Relaxed structures: LuBiO4

In LuBiO4, every Bi atom was replaced by P, As or Sb. Each began in the structure of LuBiO4, and the atoms and the lattice relaxed within its symmetry.

LuBiO4 (P2/c), relaxed in PBEsol (VASP):
{"group": "P2/c", "cell": {"a": 5.184, "b": 5.395, "c": 5.391, "beta": 91.53}, "sites": [["Bi", "2f", 0.5, 0.2612, 0.25], ["Lu", "2e", 0, 0.2448, 0.75], ["O", "4g", 0.2426, 0.0449, 0.0501], ["O", "4g", 0.2447, 0.4575, 0.4642]]}

LuBiO4 (P2/c), relaxed in r2SCAN (VASP):
{"group": "P2/c", "cell": {"a": 5.19, "b": 5.418, "c": 5.417, "beta": 90.61}, "sites": [["Bi", "2f", 0.5, 0.2547, 0.25], ["Lu", "2e", 0, 0.2478, 0.75], ["O", "4g", 0.2439, 0.047, 0.049], ["O", "4g", 0.2448, 0.4542, 0.4569]]}

LuPO4 (P4/nbm), relaxed in PBEsol (VASP):
{"group": "P4/nbm", "origin": 2, "cell": {"a": 5.334, "c": 4.37}, "sites": [["Lu", "2a", 0.25, 0.25, 0], ["O", "8m", 0.0911, 0.5911, 0.2706], ["P", "2d", 0.25, 0.75, 0.5]]}

LuAsO4 (P4/nbm), relaxed in PBEsol (VASP):
{"group": "P4/nbm", "origin": 2, "cell": {"a": 5.346, "c": 4.665}, "sites": [["As", "2d", 0.25, 0.75, 0.5], ["Lu", "2a", 0.25, 0.25, 0], ["O", "8m", 0.0765, 0.5765, 0.2575]]}

LuAsO4 (started in P4/nbm), relaxed in r2SCAN (VASP):
{"group": "P2/c", "cell": {"a": 4.654, "b": 5.374, "c": 5.374, "beta": 90.0}, "sites": [["As", "2f", 0.5, 0.25, 0.75], ["Lu", "2e", 0, 0.2499, 0.25], ["O", "4g", 0.2592, 0.421, 0.579], ["O", "4g", 0.2592, 0.079, 0.921]]}

LuSbO4 (P2/c), relaxed in PBEsol (VASP):
{"group": "P2/c", "cell": {"a": 5.057, "b": 5.569, "c": 5.278, "beta": 95.84}, "sites": [["Lu", "2e", 0, 0.2003, 0.75], ["O", "4g", 0.2411, 0.0984, 0.1001], ["O", "4g", 0.2775, 0.4178, 0.5362], ["Sb", "2f", 0.5, 0.3257, 0.25]]}

LuSbO4 (P2/c), relaxed in r2SCAN (VASP):
{"group": "P2/c", "cell": {"a": 5.027, "b": 5.656, "c": 5.286, "beta": 94.86}, "sites": [["Lu", "2e", 0, 0.1889, 0.75], ["O", "4g", 0.2419, 0.1099, 0.1044], ["O", "4g", 0.2841, 0.4099, 0.5469], ["Sb", "2f", 0.5, 0.3329, 0.25]]}

LuSbO4 (P2/c), held on the lattice of LuBiO4, relaxed in PBEsol (VASP):
{"group": "P2/c", "cell": {"a": 5.184, "b": 5.395, "c": 5.391, "beta": 91.53}, "sites": [["Lu", "2e", 0, 0.2304, 0.75], ["O", "4g", 0.2484, 0.072, 0.0795], ["O", "4g", 0.2589, 0.4461, 0.4757], ["Sb", "2f", 0.5, 0.2849, 0.25]]}
